Relaxed point defects in CaGa2O4 (Pna21)

Each is one defect in a periodic cell, named by the atoms that it adds and removes. Nearby atoms may have rearranged, and its site needn't be the most stable one. Unless it was free, the lattice is the bulk crystal's, which may come from another functional.

Ge in place of one Ga atom (Ca16Ga31GeO64, atomic moments summing to 0.7 μB), relaxed in HSE06:
112
Lattice="0 7.7279 9.1339 0 7.7279 -9.1339 -10.3278 7.7279 0" pbc="T T T"
O -8.222 13.847 -7.506
Ga -6.369 13.787 -7.55
O -4.679 10.245 -7.354
O -3.124 7.955 -6.202
Ga -3.602 9.734 -5.972
O -1.871 10.376 -5.993
Ga -8.998 13.069 -5.989
O -0.433 5.874 -5.928
O -5.593 13.443 -5.917
Ca -6.344 11.62 -4.557
Ca -1.2 7.665 -4.535
O -4.22 10.55 -4.422
O -8.205 13.465 -4.367
O -3.039 13.552 -4.365
O -9.36 16.345 -4.329
Ca -1.859 11.632 -4.119
Ca -7.049 15.395 -4.126
O -4.839 7.915 -3.561
O -10.014 11.397 -3.56
O -4.85 15.64 -3.602
O -10.036 19.102 -3.492
Ga -4.191 6.304 -2.99
Ga -3.964 9.406 -2.982
Ga -9.128 9.91 -2.99
Ga -9.365 13.015 -3.006
Ga -4.194 14.035 -3.007
Ga -9.139 17.603 -2.96
O -2.114 9.321 -2.92
O -7.276 10.01 -2.931
O -7.286 17.755 -2.919
O -0.519 6.339 -2.796
O -5.652 12.951 -2.797
O -7.192 15.251 -1.651
O -2.046 4.069 -1.62
O -7.191 7.506 -1.644
O -2.069 11.823 -1.62
Ga -1.337 2.362 -1.414
Ga -1.578 5.852 -1.394
O -3.31 6.499 -1.412
Ga -6.5 9.215 -1.425
Ga -1.349 10.12 -1.403
O -8.467 12.843 -1.437
Ga -6.729 13.472 -1.416
Ga -1.575 13.601 -1.413
O -3.292 14.282 -1.45
Ga -6.502 16.959 -1.416
O -4.73 17.468 -1.351
O -8.468 20.561 -1.415
O -9.896 9.57 -1.349
O -4.737 9.742 -1.345
O -9.915 17.303 -1.315
Ca -3.991 3.833 0.014
Ca -9.142 7.739 0.003
Ca -4.01 11.546 0.038
Ca -9.165 15.492 0.014
O -6.09 4.93 0.139
O -0.949 6.674 0.142
O -6.116 12.65 0.131
O -0.944 14.407 0.14
O -2.09 1.942 0.223
O -7.301 9.635 0.184
O -2.148 9.688 0.217
O -7.282 17.373 0.21
Ca -3.338 7.777 0.449
Ca -8.471 11.547 0.39
Ca -3.307 15.505 0.442
Ca -8.486 19.274 0.441
O -0.305 4.041 1.011
O -0.335 11.762 0.993
O -5.476 15.284 0.993
O -5.52 7.586 1.061
Ga -0.958 2.436 1.588
O -3.047 5.453 1.641
Ga -1.193 5.531 1.584
Ga -6.216 9.192 1.599
Ga -0.988 10.156 1.577
O -3.061 13.183 1.633
Ga -1.207 13.253 1.573
Ga -6.363 13.797 1.57
O -8.207 13.973 1.623
Ga -6.139 16.886 1.572
O -9.784 9.096 1.811
O -4.751 10.264 1.835
O -9.867 16.791 1.797
O -8.111 11.466 2.766
O -3.129 7.957 2.922
O -8.306 19.085 2.92
O -7.218 8.971 3.125
O -1.895 10.397 3.134
Ga -8.947 13.118 3.107
Ga -3.826 13.977 3.148
O -7.024 16.68 3.147
O -0.399 5.871 3.209
Ga -3.827 6.245 3.15
Ga -3.616 9.732 3.167
O -5.596 13.477 3.216
Ga -8.763 17.304 3.158
Ge -8.875 9.75 3.274
Ca -1.165 7.684 4.576
Ca -6.317 11.652 4.574
O -4.224 10.548 4.722
O -9.374 16.485 4.711
O -8.21 13.465 4.772
O -3.052 13.55 4.775
Ca -1.864 11.635 5.02
Ca -7.012 15.39 5.002
Ga -3.966 9.387 6.148
Ga -9.358 12.997 6.139
O -2.112 9.309 6.203
O -0.487 6.363 6.337
O -5.655 12.953 6.34
Ga -6.731 13.453 7.726

Si in place of one Ga atom (Ca16Ga31O64Si, charge +1), loosely relaxed in r2SCAN:
112
Lattice="0 7.7279 9.1339 0 7.7279 -9.1339 -10.3278 7.7279 0" pbc="T T T"
Ga -6.387 13.766 -7.57
O -8.249 13.861 -7.529
O -4.688 10.299 -7.348
O -3.138 7.968 -6.235
Ga -3.598 9.754 -5.974
O -1.835 10.353 -5.956
Ga -9.007 13.061 -5.995
O -0.452 5.862 -5.906
O -5.619 13.451 -5.913
Ca -1.201 7.725 -4.587
Ca -6.352 11.591 -4.578
O -4.195 10.577 -4.407
O -8.201 13.483 -4.373
O -3.015 13.562 -4.365
O -9.41 16.554 -4.393
Ca -1.868 11.635 -4.114
Ca -7 15.382 -4.127
O -4.855 7.922 -3.57
O -9.986 11.408 -3.593
O -4.828 15.629 -3.584
O -9.934 19.242 -3.469
Ga -4.206 6.293 -3.019
Ga -3.957 9.402 -2.976
Ga -9.11 9.92 -2.988
Ga -9.362 13.031 -2.999
Ga -4.184 14.009 -3
O -2.09 9.312 -2.923
O -7.248 9.99 -2.933
Ga -9.089 17.652 -2.942
O -7.239 17.751 -2.92
O -0.497 6.404 -2.802
O -5.634 12.904 -2.772
O -2.032 4.083 -1.667
O -2.05 11.813 -1.665
O -7.202 15.23 -1.666
O -7.246 7.493 -1.64
O -3.24 14.28 -1.462
Ga -1.311 2.384 -1.412
Ga -1.581 5.875 -1.419
O -3.349 6.455 -1.415
Ga -6.49 9.197 -1.409
Ga -1.348 10.101 -1.392
O -8.489 12.836 -1.405
Ga -6.734 13.443 -1.406
Ga -1.539 13.571 -1.385
Ga -6.467 16.924 -1.408
O -9.861 9.603 -1.325
O -4.711 9.703 -1.311
O -9.879 17.368 -1.307
O -4.686 17.423 -1.317
Ca -3.977 3.858 -0.019
Ca -9.122 7.802 0.04
Ca -3.995 11.563 0.02
Ca -9.142 15.462 -0.006
O -6.194 4.88 0.095
O -0.972 6.708 0.138
O -0.913 14.429 0.132
O -2.119 1.994 0.216
O -7.287 9.617 0.218
O -2.149 9.704 0.224
O -6.142 12.626 0.167
O -7.292 17.351 0.202
Ca -3.319 7.773 0.427
Ca -8.46 11.54 0.444
Ca -3.314 15.535 0.422
Ca -8.488 19.26 0.401
O -0.296 4.066 1.029
O -5.501 7.534 0.985
O -0.341 11.779 0.956
O -5.494 15.282 0.984
Ga -0.965 2.446 1.586
O -3.083 5.438 1.623
Ga -1.226 5.546 1.575
Ga -6.127 9.155 1.585
Ga -0.963 10.158 1.574
O -3.078 13.195 1.614
Ga -1.214 13.27 1.577
Ga -6.384 13.803 1.595
Ga -6.132 16.907 1.577
O -8.244 13.904 1.693
O -9.827 9.085 1.801
O -4.691 10.279 1.82
O -9.847 16.767 1.775
O -3.112 7.942 2.904
O -8.296 19.085 2.874
O -8.278 11.402 2.998
Ga -3.84 6.239 3.147
Ga -3.854 13.99 3.137
O -0.486 5.86 3.247
O -7.005 8.99 3.183
Ga -8.753 9.605 3.185
Ga -3.572 9.726 3.167
O -1.827 10.354 3.166
Ga -9.048 13.079 3.161
O -7.008 16.684 3.164
Ga -8.76 17.301 3.155
O -5.64 13.478 3.259
Ca -1.18 7.72 4.544
Ca -6.268 11.512 4.514
O -4.157 10.545 4.74
O -9.368 16.471 4.716
O -3.041 13.574 4.755
O -8.413 13.507 4.911
Ca -1.841 11.665 5.003
Ca -7.024 15.381 5.003
Si -9.373 12.974 6.129
O -2.054 9.263 6.218
Ga -3.913 9.364 6.165
O -0.34 6.227 6.349
O -5.699 12.944 6.266
O -8.52 12.792 7.508
Ga -6.741 13.453 7.676

Si in place of one Ga atom (Ca16Ga31O64Si, charge -1), loosely relaxed in r2SCAN:
112
Lattice="0 7.7279 9.1339 0 7.7279 -9.1339 -10.3278 7.7279 0" pbc="T T T"
Ga -6.382 13.736 -7.596
O -8.238 13.785 -7.582
O -4.678 10.206 -7.424
O -3.188 7.893 -6.293
Ga -9.094 12.945 -6.093
Ga -3.644 9.663 -5.995
O -1.824 10.16 -5.923
O -5.629 13.478 -5.919
O -0.43 6.068 -5.83
O -4.27 10.598 -4.566
Ca -6.381 11.583 -4.611
Ca -1.233 7.859 -4.503
O -8.273 13.429 -4.457
O -2.94 13.537 -4.429
O -9.456 16.618 -4.354
Ca -1.877 11.604 -4.211
Ca -6.76 15.091 -4.184
O -10.067 11.4 -3.584
O -9.912 19.293 -3.553
O -4.733 8.183 -3.474
O -4.647 15.355 -3.47
Ga -9.422 13.054 -3.067
Ga -4.175 6.517 -2.99
Ga -9.105 9.946 -2.993
O -7.238 9.988 -2.903
O -5.84 13.031 -2.916
Ga -4.023 13.535 -2.873
Ga -9.096 17.705 -2.912
O -7.235 17.845 -2.886
O -0.52 6.457 -2.754
O -1.985 9.56 -2.819
Ga -3.894 9.86 -2.834
O -3.466 11.688 -2.267
O -7.303 15.247 -1.706
O -2.019 4.095 -1.594
O -7.27 7.488 -1.622
O -8.569 12.802 -1.453
Ga -1.281 2.392 -1.381
Ga -1.59 5.897 -1.376
O -3.353 6.473 -1.363
Ga -6.474 9.162 -1.381
Ga -1.299 10.67 -1.375
Ga -6.831 13.453 -1.447
O -3.03 14.153 -1.425
Ga -6.489 16.904 -1.444
O -9.823 9.654 -1.3
Ga -1.373 13.266 -1.269
O -4.692 17.356 -1.317
O -9.84 17.569 -1.235
O -4.706 9.543 -1.115
Ca -3.954 3.826 -0.006
Ca -9.121 7.788 0.045
Ca -4.086 11.572 0.026
Ca -9.219 15.546 -0.046
O -6.151 4.855 0.057
O -6.214 12.608 0.105
O -2.087 1.962 0.232
O -1.004 6.742 0.182
O -7.304 9.587 0.244
O -2.114 10.023 0.226
O -0.854 14.418 0.193
O -7.296 17.317 0.187
Ca -3.352 8.022 0.316
Ca -8.499 19.215 0.324
Ca -8.513 11.488 0.405
Ca -3.282 15.478 0.355
O -5.493 15.214 0.891
O -5.49 7.506 0.976
O -0.318 4.063 1.091
O -0.119 11.894 1.446
Ga -6.125 16.827 1.527
Ga -0.949 2.414 1.617
Ga -1.247 5.565 1.604
Ga -6.147 9.108 1.605
Ga -6.417 13.779 1.553
O -8.271 13.876 1.644
O -3.079 5.317 1.676
Ga -0.964 10.258 1.655
O -3.045 13.115 1.655
Ga -1.203 13.387 1.684
O -9.746 9.14 1.787
O -9.883 16.799 1.776
O -4.721 10.244 1.86
O -3.111 7.925 2.837
O -8.186 19.009 2.926
O -8.216 11.384 3.016
Ga -3.827 6.226 3.146
Ga -9.015 13.061 3.148
Ga -3.855 13.925 3.139
O -7.025 16.512 3.091
Ga -8.737 17.242 3.144
O -6.996 8.882 3.219
Ga -8.711 9.581 3.24
Ga -3.6 9.678 3.2
O -1.882 10.357 3.227
O -5.644 13.428 3.203
O -0.45 5.861 3.257
Ca -6.252 11.535 4.568
Ca -1.195 7.64 4.65
O -9.36 16.477 4.73
O -4.214 10.406 4.804
O -3.09 13.577 4.796
O -8.367 13.55 4.879
Ca -6.909 15.391 5.043
Ca -1.957 11.611 5.101
Si -9.333 13.006 6.096
Ga -3.894 9.169 6.201
O -2.029 9.294 6.249
O -5.691 13.152 6.184
O -0.275 6.262 6.391
O -8.46 12.759 7.46
Ga -6.714 13.46 7.663

Si in place of one Ga atom (Ca16Ga31O64Si, charge +1), relaxed in HSE06:
112
Lattice="0 7.7279 9.1339 0 7.7279 -9.1339 -10.3278 7.7279 0" pbc="T T T"
Ga -6.373 13.773 -7.579
O -8.225 13.858 -7.524
O -4.687 10.264 -7.348
O -3.138 7.959 -6.214
Ga -3.602 9.739 -5.975
O -1.859 10.368 -5.972
Ga -8.988 13.076 -5.993
O -0.424 5.884 -5.932
O -5.59 13.424 -5.948
Ca -1.181 7.702 -4.567
Ca -6.329 11.619 -4.556
O -4.21 10.552 -4.418
O -8.211 13.511 -4.37
O -3.024 13.539 -4.366
O -9.424 16.585 -4.402
Ca -1.877 11.618 -4.11
Ca -7.001 15.4 -4.118
O -4.856 7.912 -3.557
O -9.988 11.415 -3.58
O -4.829 15.619 -3.575
O -9.94 19.253 -3.474
Ga -4.2 6.293 -3.017
Ga -3.976 9.399 -2.982
Ga -9.122 9.925 -2.99
Ga -9.355 13.029 -3
Ga -4.171 14.014 -2.999
Ga -9.1 17.667 -2.951
O -2.116 9.318 -2.922
O -7.268 9.99 -2.93
O -7.258 17.74 -2.914
O -0.496 6.378 -2.802
O -5.63 12.935 -2.771
O -2.027 4.069 -1.647
O -7.24 7.503 -1.619
O -2.042 11.805 -1.648
O -7.197 15.238 -1.644
O -3.214 14.288 -1.477
Ga -1.327 2.366 -1.41
Ga -1.576 5.857 -1.425
O -3.327 6.463 -1.43
Ga -6.509 9.21 -1.408
O -9.887 9.581 -1.351
Ga -1.362 10.088 -1.394
O -8.466 12.826 -1.424
Ga -6.729 13.456 -1.407
Ga -1.532 13.558 -1.387
Ga -6.481 16.936 -1.403
O -4.74 9.729 -1.339
O -9.903 17.347 -1.339
O -4.713 17.45 -1.347
Ca -3.997 3.83 0
Ca -4.016 11.539 0.038
Ca -9.163 15.486 0.013
O -6.181 4.905 0.083
O -0.959 6.68 0.123
Ca -9.144 7.815 0.05
O -0.9 14.399 0.126
O -2.105 1.966 0.222
O -7.281 9.638 0.222
O -2.14 9.677 0.223
O -6.129 12.649 0.158
O -7.283 17.376 0.206
Ca -3.318 7.753 0.433
Ca -8.462 11.56 0.441
Ca -3.315 15.515 0.427
Ca -8.489 19.277 0.413
O -0.295 4.059 1.037
O -5.496 7.542 0.996
O -0.338 11.766 0.97
O -5.493 15.289 0.996
Ga -0.97 2.452 1.588
O -3.061 5.442 1.62
Ga -1.212 5.542 1.567
Ga -6.137 9.148 1.587
Ga -0.97 10.157 1.571
O -3.053 13.198 1.616
Ga -1.196 13.261 1.574
Ga -6.37 13.806 1.59
Ga -6.142 16.9 1.579
O -8.222 13.896 1.694
O -9.824 9.113 1.801
O -4.694 10.249 1.824
O -9.845 16.795 1.777
O -3.115 7.932 2.924
O -8.298 19.096 2.9
O -8.281 11.412 3.016
Ga -3.822 6.224 3.144
O -1.85 10.363 3.146
Ga -3.833 13.978 3.137
O -0.46 5.887 3.217
O -7.027 8.981 3.169
Ga -8.757 9.623 3.184
Ga -3.576 9.711 3.167
Ga -9.032 13.09 3.16
O -5.607 13.45 3.227
O -7.03 16.672 3.15
Ga -8.763 17.317 3.155
Ca -6.259 11.539 4.541
Ca -1.161 7.702 4.565
O -4.176 10.52 4.729
O -9.384 16.5 4.706
O -3.052 13.547 4.757
O -8.429 13.531 4.912
Ca -1.841 11.644 5.007
Ca -7.028 15.402 5.014
Si -9.369 12.974 6.132
O -2.079 9.271 6.218
Ga -3.929 9.359 6.16
O -5.701 12.972 6.271
O -0.337 6.218 6.356
O -8.505 12.785 7.5
Ga -6.744 13.467 7.673

Si in place of one Ga atom (Ca16Ga31O64Si, charge -1), relaxed in HSE06:
112
Lattice="0 7.7279 9.1339 0 7.7279 -9.1339 -10.3278 7.7279 0" pbc="T T T"
O -8.22 13.781 -7.564
Ga -6.369 13.753 -7.598
O -4.678 10.192 -7.416
O -3.17 7.893 -6.27
Ga -9.051 12.99 -6.056
Ga -3.64 9.656 -5.999
O -0.415 6.024 -5.862
O -1.851 10.206 -5.944
O -5.605 13.472 -5.94
O -4.291 10.56 -4.572
Ca -6.372 11.602 -4.597
Ca -1.208 7.822 -4.504
O -8.277 13.485 -4.43
O -2.942 13.526 -4.431
O -9.467 16.631 -4.359
Ca -1.9 11.578 -4.182
Ca -6.746 15.127 -4.169
O -10.05 11.416 -3.567
O -9.907 19.294 -3.552
O -4.744 8.167 -3.475
O -4.642 15.359 -3.454
Ga -4.172 6.514 -2.996
Ga -9.118 9.95 -2.987
Ga -9.411 13.058 -3.05
O -7.255 9.984 -2.885
O -5.868 13.082 -2.932
Ga -4.034 13.526 -2.872
Ga -9.089 17.709 -2.928
O -7.238 17.829 -2.896
O -0.53 6.426 -2.769
O -2.01 9.575 -2.812
Ga -3.918 9.852 -2.832
O -3.56 11.691 -2.291
O -7.291 15.272 -1.67
O -2.02 4.087 -1.579
O -7.277 7.492 -1.6
Ga -1.3 2.382 -1.377
Ga -1.586 5.885 -1.38
O -3.325 6.491 -1.39
Ga -6.498 9.167 -1.363
Ga -1.267 10.62 -1.365
O -8.558 12.836 -1.445
Ga -6.825 13.483 -1.45
O -3.027 14.119 -1.423
Ga -6.493 16.928 -1.432
O -9.849 9.642 -1.315
Ga -1.378 13.241 -1.285
O -4.707 17.389 -1.344
O -9.835 17.544 -1.26
O -4.732 9.531 -1.121
Ca -3.965 3.809 0.012
Ca -4.078 11.561 0.005
Ca -9.208 15.551 -0.022
O -6.143 4.886 0.055
Ca -9.144 7.802 0.06
O -6.19 12.639 0.086
O -2.078 1.927 0.235
O -0.963 6.707 0.162
O -2.105 9.966 0.21
O -0.837 14.373 0.169
O -7.28 17.346 0.197
Ca -3.377 8.007 0.297
O -7.312 9.618 0.254
Ca -8.5 19.231 0.332
Ca -8.504 11.532 0.406
Ca -3.267 15.435 0.364
O -5.484 15.227 0.922
O -5.509 7.53 0.979
O -0.316 4.046 1.084
O -0.155 11.842 1.348
Ga -6.129 16.831 1.538
Ga -0.956 2.414 1.617
Ga -1.225 5.556 1.593
Ga -6.159 9.124 1.609
Ga -0.975 10.226 1.645
O -3.025 13.137 1.646
Ga -6.386 13.775 1.552
O -3.057 5.349 1.662
Ga -1.179 13.339 1.655
O -8.233 13.853 1.661
O -9.778 9.12 1.817
O -9.878 16.8 1.788
O -4.732 10.245 1.86
O -3.13 7.932 2.844
O -8.23 11.381 3.034
O -8.223 19.034 2.969
Ga -3.81 6.226 3.144
Ga -3.83 13.921 3.137
O -7.042 16.54 3.092
O -0.421 5.888 3.223
O -7.019 8.872 3.203
Ga -8.72 9.583 3.235
Ga -3.604 9.684 3.187
O -1.896 10.371 3.204
Ga -9.002 13.063 3.16
O -5.607 13.409 3.183
Ga -8.749 17.262 3.153
Ca -6.235 11.556 4.587
Ca -1.194 7.615 4.665
O -9.371 16.499 4.733
O -4.221 10.396 4.789
O -3.097 13.556 4.794
O -8.365 13.558 4.889
Ca -6.915 15.425 5.049
Ca -1.941 11.602 5.096
Si -9.328 13 6.097
Ga -3.902 9.176 6.193
O -2.044 9.302 6.249
O -5.686 13.16 6.203
O -0.27 6.243 6.394
O -8.449 12.747 7.452
Ga -6.718 13.471 7.664

Si in place of one Ga atom (Ca16Ga31O64Si, atomic moments summing to 0.5 μB), loosely relaxed in HSE06:
112
Lattice="0 7.7279 9.1339 0 7.7279 -9.1339 -10.3278 7.7279 0" pbc="T T T"
Ga -6.374 13.769 -7.578
O -8.23 13.861 -7.534
O -4.691 10.274 -7.347
O -3.139 7.961 -6.218
Ga -3.603 9.744 -5.974
O -1.857 10.368 -5.966
Ga -8.988 13.08 -5.996
O -0.427 5.883 -5.928
O -5.595 13.428 -5.94
Ca -1.187 7.706 -4.573
Ca -6.335 11.618 -4.56
O -4.211 10.561 -4.415
O -8.206 13.509 -4.371
O -3.018 13.543 -4.364
O -9.426 16.577 -4.4
Ca -1.875 11.618 -4.106
Ca -7.001 15.402 -4.117
O -4.859 7.916 -3.556
O -9.988 11.416 -3.584
O -4.83 15.622 -3.577
O -9.935 19.249 -3.469
Ga -4.205 6.293 -3.019
Ga -3.976 9.404 -2.98
Ga -9.123 9.925 -2.989
Ga -9.356 13.032 -3.002
Ga -4.174 14.014 -3
O -2.114 9.316 -2.925
O -7.267 9.992 -2.933
Ga -9.101 17.656 -2.946
O -7.257 17.747 -2.918
O -0.499 6.381 -2.806
O -5.632 12.931 -2.772
O -2.029 4.071 -1.653
O -7.25 7.504 -1.622
O -2.053 11.806 -1.649
O -7.202 15.239 -1.648
O -3.217 14.298 -1.478
Ga -1.328 2.367 -1.409
Ga -1.579 5.86 -1.424
O -3.337 6.455 -1.427
Ga -6.51 9.211 -1.407
Ga -1.366 10.088 -1.393
O -8.471 12.824 -1.422
Ga -6.732 13.455 -1.406
Ga -1.537 13.559 -1.381
Ga -6.483 16.938 -1.403
O -9.885 9.585 -1.345
O -4.738 9.727 -1.331
O -9.904 17.352 -1.329
O -4.711 17.448 -1.339
Ca -3.994 3.836 -0.003
Ca -4.017 11.54 0.042
Ca -9.16 15.485 0.012
O -6.184 4.901 0.081
O -0.961 6.69 0.124
Ca -9.141 7.822 0.054
O -0.901 14.411 0.128
O -2.112 1.973 0.224
O -7.285 9.637 0.225
O -2.147 9.68 0.226
O -6.131 12.644 0.16
O -7.289 17.373 0.207
Ca -3.318 7.75 0.43
Ca -8.462 11.558 0.444
Ca -3.313 15.518 0.428
Ca -8.491 19.274 0.412
O -0.295 4.064 1.04
O -5.498 7.543 0.997
O -0.342 11.771 0.963
O -5.493 15.291 0.995
Ga -0.972 2.455 1.59
O -3.066 5.443 1.617
Ga -1.215 5.548 1.569
Ga -6.139 9.15 1.591
Ga -0.973 10.16 1.573
O -3.061 13.198 1.611
Ga -1.201 13.266 1.575
Ga -6.375 13.808 1.59
Ga -6.144 16.903 1.581
O -8.23 13.902 1.689
O -9.827 9.113 1.801
O -4.699 10.258 1.827
O -9.849 16.794 1.776
O -3.112 7.936 2.918
O -8.297 19.097 2.894
O -8.28 11.415 3.013
Ga -3.824 6.227 3.146
O -1.851 10.374 3.148
Ga -3.837 13.978 3.137
O -0.466 5.89 3.223
O -7.024 8.986 3.178
Ga -8.758 9.622 3.185
Ga -3.576 9.715 3.168
Ga -9.037 13.094 3.161
O -5.617 13.459 3.234
O -7.032 16.671 3.154
Ga -8.767 17.316 3.156
Ca -6.255 11.529 4.525
Ca -1.165 7.703 4.563
O -4.17 10.528 4.734
O -9.385 16.495 4.71
O -3.05 13.552 4.758
O -8.427 13.531 4.916
Ca -1.843 11.647 5.008
Ca -7.028 15.399 5.013
Si -9.375 12.976 6.13
O -2.075 9.264 6.218
Ga -3.929 9.362 6.163
O -5.71 12.973 6.258
O -0.343 6.221 6.357
O -8.514 12.788 7.5
Ga -6.745 13.467 7.67

Ti in place of one Ca atom (Ca15Ga32O64Ti, charge +2), loosely relaxed in r2SCAN:
112
Lattice="0 7.7279 9.1339 0 7.7279 -9.1339 -10.3278 7.7279 0" pbc="T T T"
O -4.716 10.274 -7.353
O -8.282 13.821 -7.393
O -3.052 8.027 -6.231
O -1.815 10.588 -6.172
Ga -3.52 9.827 -6.026
Ga -9.004 12.945 -5.891
O -5.622 13.566 -5.893
O -0.463 5.718 -5.806
Ca -6.316 11.649 -4.552
Ca -1.149 7.634 -4.507
O -4.138 10.638 -4.458
O -9.363 16.449 -4.444
O -3.039 13.597 -4.349
Ca -1.779 11.708 -4.171
O -8.19 13.337 -4.237
Ca -7.042 15.337 -4.17
O -9.864 19.154 -3.715
O -4.83 7.989 -3.596
O -4.919 15.616 -3.462
O -10.098 11.329 -3.395
Ga -4.194 6.383 -2.976
O -2.095 9.289 -2.967
Ga -3.954 9.48 -3.003
Ga -9.131 9.816 -2.991
O -7.288 10.087 -2.983
Ga -4.196 14.004 -2.964
Ga -9.1 17.631 -3.024
O -7.24 17.691 -2.956
Ga -9.35 12.903 -2.858
O -0.357 6.413 -2.664
O -5.626 12.858 -2.677
O -2.072 4.098 -1.664
O -2.009 11.786 -1.705
O -7.259 7.679 -1.591
O -7.306 15.152 -1.638
Ga -1.303 2.39 -1.508
Ga -1.588 5.875 -1.403
O -3.307 6.555 -1.395
O -9.93 9.397 -1.384
Ga -6.553 9.39 -1.418
Ga -1.345 10.075 -1.439
Ga -1.569 13.564 -1.412
O -3.343 14.126 -1.351
Ga -6.494 16.863 -1.444
O -9.883 17.346 -1.382
O -4.759 9.831 -1.348
Ga -6.702 13.439 -1.331
O -4.733 17.439 -1.32
O -8.454 12.595 -1.181
Ca -9.236 7.59 -0.063
Ca -9.215 15.525 -0.073
Ca -4.017 3.859 -0.022
Ca -3.937 11.651 -0.027
O -2.084 2.033 0.156
O -6.122 5.016 0.185
O -0.902 6.609 0.159
O -2.139 9.677 0.186
O -7.385 10.126 0.228
O -0.99 14.365 0.168
O -7.306 17.347 0.16
O -6.273 12.579 0.287
Ca -3.432 7.838 0.447
Ca -3.255 15.537 0.427
Ca -8.427 19.307 0.455
Ti -8.325 11.808 0.589
O -5.729 7.722 0.834
O -10.267 11.736 0.876
O -5.489 15.246 0.862
O -0.297 11.737 1.025
Ga -0.861 2.399 1.465
Ga -1.156 5.434 1.545
Ga -6.194 9.349 1.55
Ga -6.125 16.873 1.505
O -3.024 5.397 1.621
Ga -6.429 6.191 1.615
Ga -0.978 10.116 1.564
Ga -1.202 13.214 1.631
O -8.263 13.62 1.566
O -3.067 13.182 1.697
Ga -6.364 13.872 1.675
O -9.88 8.899 1.781
O -4.67 10.326 1.752
O -9.89 16.692 1.774
O -8.294 11.292 2.646
O -3.214 7.946 2.856
O -7.096 16.359 2.972
O -8.237 18.979 2.97
Ga -3.807 6.206 3.139
O -7.017 8.949 3.121
Ga -8.777 9.489 3.106
Ga -3.62 9.739 3.149
Ga -8.75 17.192 3.118
O -0.463 5.726 3.227
O -1.85 10.291 3.161
Ga -9.036 12.94 3.217
Ga -3.796 14.056 3.186
O -5.593 13.558 3.305
Ca -1.205 7.722 4.53
O -4.233 10.554 4.713
Ca -6.291 11.651 4.675
O -8.149 13.424 4.744
O -9.351 16.407 4.696
O -3.015 13.621 4.818
Ca -1.877 11.653 4.959
Ca -6.979 15.368 5.008
O -2.125 9.282 6.159
Ga -3.975 9.388 6.154
Ga -9.327 13.039 6.151
O -0.519 6.336 6.294
O -5.705 13.075 6.378
O -8.508 13.007 7.784
Ga -6.731 13.624 7.801

Ti in place of one Ca atom (Ca15Ga32O64Ti), loosely relaxed in r2SCAN:
112
Lattice="0 7.7279 9.1339 0 7.7279 -9.1339 -10.3278 7.7279 0" pbc="T T T"
Ga -6.444 13.871 -7.503
O -4.608 10.206 -7.4
O -8.274 14.092 -7.306
O -2.972 7.982 -6.15
O -1.776 10.463 -6.075
Ga -3.5 9.75 -6.01
O -0.494 5.839 -5.859
Ga -9.036 13.11 -5.904
O -5.623 13.507 -5.887
Ca -6.324 11.504 -4.633
Ca -1.196 7.645 -4.489
O -9.4 16.514 -4.486
O -4.134 10.548 -4.449
O -3.054 13.573 -4.38
Ca -7.129 15.475 -4.323
Ca -1.846 11.67 -4.158
O -8.222 13.448 -4.246
O -4.96 7.907 -3.556
O -4.983 15.578 -3.563
O -10.069 11.335 -3.533
O -10.191 18.982 -3.121
Ga -4.223 6.302 -2.995
Ga -3.935 9.359 -3.015
Ga -9.108 9.859 -3.004
O -7.276 10.041 -2.971
Ga -4.265 13.957 -3.025
O -2.076 9.317 -2.945
Ga -9.349 12.902 -2.888
Ga -9.151 17.465 -2.901
O -5.625 12.753 -2.755
O -7.29 17.597 -2.846
O -0.418 6.342 -2.697
O -2.114 4.113 -1.667
O -7.265 7.481 -1.671
Ga -6.472 9.154 -1.554
O -2.13 11.884 -1.637
O -7.312 15.032 -1.579
Ga -1.346 2.418 -1.472
Ga -1.251 10.212 -1.479
O -3.295 14.391 -1.524
Ga -1.604 5.906 -1.362
O -3.309 6.614 -1.43
Ga -6.719 13.278 -1.37
Ga -1.597 13.66 -1.425
Ga -6.495 16.712 -1.396
O -4.703 9.646 -1.337
O -9.845 9.688 -1.28
O -8.442 12.416 -1.274
O -4.719 17.276 -1.296
O -8.508 20.565 -1.265
O -9.865 17.181 -1.212
Ca -4.065 3.83 -0.047
Ca -9.132 7.656 -0.006
O -7.331 9.767 0.033
Ca -3.922 11.597 -0.022
O -2.106 9.754 0.145
O -0.966 14.479 0.149
O -2.106 1.955 0.16
O -6.172 4.936 0.246
O -0.943 6.702 0.185
Ti -8.782 11.099 0.212
O -5.833 12.852 0.151
Ca -9.119 15.424 0.193
O -7.206 17.144 0.281
Ca -3.496 7.992 0.372
Ca -3.357 15.52 0.424
Ca -8.499 19.06 0.45
O -0.257 4.058 0.736
O -0.332 11.828 0.948
O -5.71 7.712 1.032
Ga -0.953 2.456 1.482
O -9.55 9.511 1.537
Ga -0.987 10.206 1.533
O -7.9 11.853 1.505
O -3.062 5.345 1.616
Ga -1.204 5.511 1.565
Ga -6.28 9.394 1.575
O -3.075 13.222 1.619
Ga -1.228 13.296 1.589
O -5.316 15.143 1.563
O -4.629 10.211 1.689
Ga -6.47 13.605 1.715
Ga -6.073 16.807 1.706
O -9.797 16.916 1.773
O -8.142 14.284 2.199
O -3.129 7.925 2.852
O -8.334 19.163 2.9
Ga -3.824 6.21 3.104
Ga -3.606 9.71 3.135
O -1.872 10.372 3.119
Ga -8.974 12.772 3.148
Ga -3.935 14.07 3.082
O -0.443 5.714 3.223
O -7.063 9.519 3.228
Ga -8.747 17.362 3.199
Ga -8.899 10.143 3.304
O -6.932 16.959 3.312
O -5.613 13.26 3.366
Ca -1.16 7.631 4.525
O -4.168 10.454 4.748
Ca -6.253 11.483 4.735
Ca -7.072 15.164 4.73
O -9.363 16.425 4.699
O -3.087 13.61 4.752
O -8.183 13.154 4.873
Ca -1.913 11.681 4.96
Ga -3.939 9.246 6.17
O -2.07 9.249 6.192
Ga -9.371 12.895 6.25
O -0.447 6.363 6.335
O -5.576 12.825 6.517
Ga -6.757 13.442 7.781
